Relaxed structures: Fdd2 Sr3As4(010) on P-3m1 CaMg2Bi2(01-11)

3 cells of Sr3As4(010) on 3 of CaMg2Bi2(01-11), with [10-3] along [10-1-1]; the film is strained by −3.3% and −4.5% in the plane and +3.1% along its normal. The learned potential PET-MAD placed the film on the substrate, for up to three pairs of terminations. DFT then relaxed up to 6 Å on each side of the interface, with the rest of the substrate held and the rest of the film rigid, and the same atoms of each slab alone.

The interface (60 As, 42 Bi, 21 Ca, 42 Mg and 45 Sr atoms), relaxed in r2SCAN+rVV10:
210
Lattice="7.1012 8.6799 0 -7.1012 8.6799 0 0 0 61.44" pbc="T T F"
Bi -2.366 5.555 6.538
Bi 2.368 5.555 6.538
Bi 0.001 14.235 6.538
Mg 0.001 5.758 8.134
Mg -2.366 14.438 8.134
Mg 2.368 14.438 8.134
Mg -2.366 7.734 8.325
Mg 2.368 7.734 8.325
Mg 0.001 16.414 8.325
Ca -2.364 3.083 8.541
Ca 2.37 3.083 8.541
Ca 0.003 11.763 8.541
Bi -4.732 8.682 9.673
Bi 0.002 8.682 9.673
Bi 4.736 8.682 9.673
Bi 0 3.921 10.471
Bi -2.367 12.6 10.471
Bi 2.367 12.6 10.471
Mg -4.731 6.594 11.744
Mg 0.003 6.594 11.744
Mg 4.737 6.594 11.744
Ca 0.003 0.971 11.911
Ca -2.364 9.651 11.911
Ca 2.37 9.651 11.911
Mg -2.367 4.152 12.085
Mg 2.367 4.152 12.085
Mg 0 12.832 12.085
Bi -2.367 6.763 13.484
Bi 2.367 6.763 13.484
Bi 0 15.443 13.484
Bi -4.734 10.666 14.025
Bi 0 10.666 14.025
Bi 4.734 10.666 14.025
Mg -2.367 4.597 15.424
Mg 2.367 4.597 15.424
Mg 0 13.277 15.424
Ca -4.734 7.746 15.561
Ca 0 7.746 15.561
Ca 4.734 7.746 15.561
Mg 0 2.216 15.698
Mg -2.367 10.896 15.698
Mg 2.367 10.896 15.698
Bi 0 4.827 17.098
Bi -2.367 13.506 17.098
Bi 2.367 13.506 17.098
Bi 0 0.049 17.638
Bi -2.367 8.729 17.638
Bi 2.367 8.729 17.638
Mg 0 2.66 19.038
Mg -2.367 11.34 19.038
Mg 2.367 11.34 19.038
Ca -2.367 5.809 19.175
Ca 2.367 5.809 19.175
Ca 0 14.489 19.175
Mg -4.734 8.959 19.312
Mg 0 8.959 19.312
Mg 4.734 8.959 19.312
Bi -4.734 11.57 20.711
Bi 0 11.57 20.711
Bi 4.734 11.57 20.711
Bi -4.734 6.793 21.252
Bi 0 6.793 21.252
Bi 4.734 6.793 21.252
Mg -4.734 9.404 22.651
Mg 0 9.404 22.651
Mg 4.734 9.404 22.651
Ca 0 3.873 22.788
Ca -2.367 12.553 22.788
Ca 2.367 12.553 22.788
Mg -2.367 7.022 22.926
Mg 2.367 7.022 22.926
Mg 0 15.702 22.926
Bi 0 0.954 24.325
Bi -2.367 9.633 24.325
Bi 2.367 9.633 24.325
Bi -2.367 4.856 24.866
Bi 2.367 4.856 24.866
Bi 0 13.536 24.866
Mg -2.297 7.473 26.226
Mg -0.052 16.126 26.198
Mg 2.371 7.495 26.25
Ca 4.737 10.628 26.419
Ca -4.746 10.652 26.367
Ca -0.069 10.669 26.43
Mg 2.37 13.702 26.55
Mg 0.02 5.12 26.612
Mg -2.38 13.753 26.58
Bi -4.701 7.719 27.771
Bi 4.699 7.742 27.887
Bi 0.043 7.808 27.929
Bi 2.321 11.54 28.547
Bi -2.653 11.661 28.617
Bi 0.174 3.054 28.717
Ca -7.065 8.713 29.494
Mg -2.368 3.705 29.81
Mg 4.348 5.624 29.817
Ca -2.373 8.695 29.787
Mg 2.237 14.316 29.809
Mg 0.031 5.833 30.034
Mg -0.203 11.979 30.087
Ca 1.573 9.13 30.831
Mg 1.959 3.526 31.185
Bi -0.2 14.789 31.247
Bi -2.606 5.958 31.506
Bi 2.432 6.265 31.703
As 0.924 2.748 33.513
Sr -0.446 11.651 33.563
Sr -0.238 5.841 33.693
Sr 6.726 8.633 33.66
As 0.67 8.849 33.738
As 0.71 14.397 33.903
As 4.354 10.165 34.949
Sr 3.29 13.098 34.875
As -2.76 13.083 35.037
As -2.686 7.334 35.138
Sr 3.036 7.301 35.089
As 1.909 4.287 35.218
As -5.164 7.307 35.261
Sr -3.976 10.151 35.328
As 1.876 10.324 35.265
As 5.513 8.63 36.525
As -1.532 5.718 36.582
As -1.547 11.565 36.578
Sr -0.394 2.782 36.695
Sr -0.363 8.657 36.726
Sr -0.413 14.404 36.778
Sr 3.172 4.243 38.195
Sr -3.904 7.095 38.2
Sr 3.18 10.044 38.161
As 1.992 7.161 38.294
As -5.13 10.02 38.327
As 1.976 12.936 38.304
As -1.681 2.964 39.681
Sr -0.419 5.82 39.749
Sr 6.683 8.713 39.749
As -1.681 8.75 39.681
Sr -0.418 11.607 39.749
As -1.681 14.537 39.681
As 0.814 2.945 39.782
As 0.814 8.732 39.782
As 0.814 14.518 39.782
As -2.823 7.183 41.192
As 4.278 10.076 41.192
As -2.823 12.969 41.192
Sr 3.083 7.164 41.309
Sr -4.018 10.057 41.309
Sr 3.083 12.95 41.309
Sr -0.469 2.83 42.781
Sr -0.469 8.616 42.781
Sr -0.469 14.403 42.781
As 0.727 5.74 42.898
As -6.375 8.634 42.898
As 0.727 11.527 42.898
As -2.735 4.4 44.309
Sr 3.133 4.379 44.339
Sr -3.968 7.272 44.339
As 4.366 7.294 44.309
As -2.735 10.187 44.309
Sr 3.133 10.166 44.339
As 1.871 7.306 44.408
As -5.23 10.2 44.408
As 1.871 13.093 44.408
As -1.591 2.811 45.803
As -1.591 8.598 45.803
As -1.591 14.384 45.803
Sr -0.377 5.684 45.908
Sr 6.724 8.578 45.908
Sr -0.377 11.471 45.908
Sr 3.171 7.13 47.4
Sr -3.93 10.024 47.4
Sr 3.172 12.917 47.4
As 1.959 4.255 47.507
As -5.142 7.148 47.507
As 1.959 10.042 47.507
As -1.681 5.857 48.903
As 5.42 8.75 48.903
As -1.681 11.644 48.903
Sr -0.419 2.927 48.971
As 0.814 5.838 49.004
As -6.287 8.732 49.004
Sr -0.418 8.713 48.971
As 0.814 11.625 49.004
Sr -0.418 14.5 48.971
As -2.819 4.253 50.375
As 4.282 7.147 50.375
As -2.819 10.04 50.375
Sr 3.058 4.235 50.513
Sr -4.043 7.128 50.513
Sr 3.058 10.021 50.513
Sr -0.447 5.731 51.99
Sr 6.654 8.624 51.99
Sr -0.447 11.518 51.99
As 0.699 2.856 52.13
As 0.699 8.643 52.13
As 0.699 14.43 52.13
Sr 3.191 7.272 53.366
Sr -3.91 10.166 53.366
Sr 3.191 13.059 53.366
As -2.78 7.265 53.467
As 4.321 10.159 53.467
As -2.78 13.052 53.467
As 1.87 4.37 53.733
As -5.231 7.263 53.733
As 1.87 10.157 53.733
Sr -0.572 2.921 55.007
As -1.608 5.779 55.017
Sr -0.572 8.708 55.007
As 5.493 8.672 55.017
As -1.608 11.566 55.017
Sr -0.572 14.495 55.007

The strained slab of Fdd2 Sr3As4(010) alone (60 As and 45 Sr atoms), relaxed in r2SCAN+rVV10:
105
Lattice="7.1012 8.6799 0 -7.1012 8.6799 0 0 0 34.56" pbc="T T F"
As 0.655 3.015 6.634
Sr -0.382 5.928 6.602
As 0.654 8.802 6.635
Sr 6.719 8.821 6.602
Sr -0.382 11.714 6.602
As 0.654 14.588 6.635
As -2.809 7.401 7.903
As 4.293 10.295 7.903
As -2.809 13.188 7.902
As 1.831 4.498 8.179
As -5.27 7.392 8.18
Sr 2.966 7.402 8.237
Sr -4.135 10.295 8.236
As 1.832 10.285 8.18
Sr 2.966 13.189 8.236
As -1.642 5.872 9.489
As 5.459 8.765 9.489
As -1.643 11.658 9.489
Sr -0.487 2.951 9.636
Sr -0.488 8.738 9.637
Sr -0.488 14.524 9.637
Sr 3.098 4.348 11.119
Sr -4.003 7.242 11.119
Sr 3.098 10.135 11.119
As 1.881 7.264 11.267
As -5.221 10.158 11.267
As 1.881 13.051 11.267
As -1.778 3.091 12.617
As -1.778 8.878 12.617
As -1.778 14.665 12.617
As 0.718 3.073 12.717
Sr -0.515 5.948 12.684
Sr 6.586 8.841 12.684
As 0.717 8.859 12.717
Sr -0.515 11.735 12.684
As 0.718 14.646 12.717
As -2.92 7.31 14.127
As 4.181 10.204 14.127
As -2.92 13.097 14.127
Sr 2.986 7.292 14.244
Sr -4.115 10.185 14.244
Sr 2.986 13.078 14.244
Sr -0.566 2.957 15.716
Sr -0.566 8.744 15.716
Sr -0.566 14.531 15.716
As 0.63 5.868 15.833
As -6.471 8.761 15.833
As 0.63 11.655 15.833
As -2.832 4.528 17.245
As 4.27 7.421 17.245
As -2.832 10.315 17.245
Sr 3.037 4.507 17.274
Sr -4.064 7.4 17.274
As 1.775 7.434 17.344
As -5.326 10.328 17.344
Sr 3.037 10.293 17.274
As 1.775 13.221 17.344
As -1.687 2.939 18.738
As -1.687 8.725 18.738
As -1.687 14.512 18.738
Sr -0.473 5.812 18.844
Sr 6.628 8.705 18.844
Sr -0.473 11.599 18.844
Sr 3.075 7.258 20.335
Sr -4.026 10.151 20.335
Sr 3.075 13.045 20.335
As 1.863 4.383 20.442
As -5.238 7.276 20.442
As 1.863 10.169 20.442
As -1.778 5.985 21.838
As 5.323 8.878 21.838
As -1.778 11.771 21.838
Sr -0.515 3.054 21.906
As 0.717 5.966 21.939
Sr -0.515 8.841 21.906
As -6.384 8.859 21.939
As 0.717 11.753 21.939
Sr -0.515 14.628 21.906
As -2.915 4.381 23.311
As 4.186 7.274 23.311
As -2.915 10.168 23.311
Sr 2.961 4.362 23.449
Sr -4.14 7.256 23.449
Sr 2.961 10.149 23.449
Sr -0.543 5.859 24.926
Sr 6.558 8.752 24.926
Sr -0.543 11.646 24.926
As 0.603 2.984 25.065
As 0.603 8.771 25.065
As 0.603 14.557 25.065
Sr 3.095 7.4 26.302
Sr -4.006 10.293 26.302
Sr 3.095 13.187 26.302
As -2.876 7.393 26.402
As 4.225 10.286 26.402
As -2.876 13.18 26.402
As 1.774 4.498 26.668
As -5.327 7.391 26.668
As 1.774 10.284 26.668
Sr -0.668 3.049 27.942
Sr -0.668 8.836 27.942
Sr -0.668 14.622 27.942
As -1.705 5.907 27.953
As 5.397 8.8 27.953
As -1.705 11.693 27.953
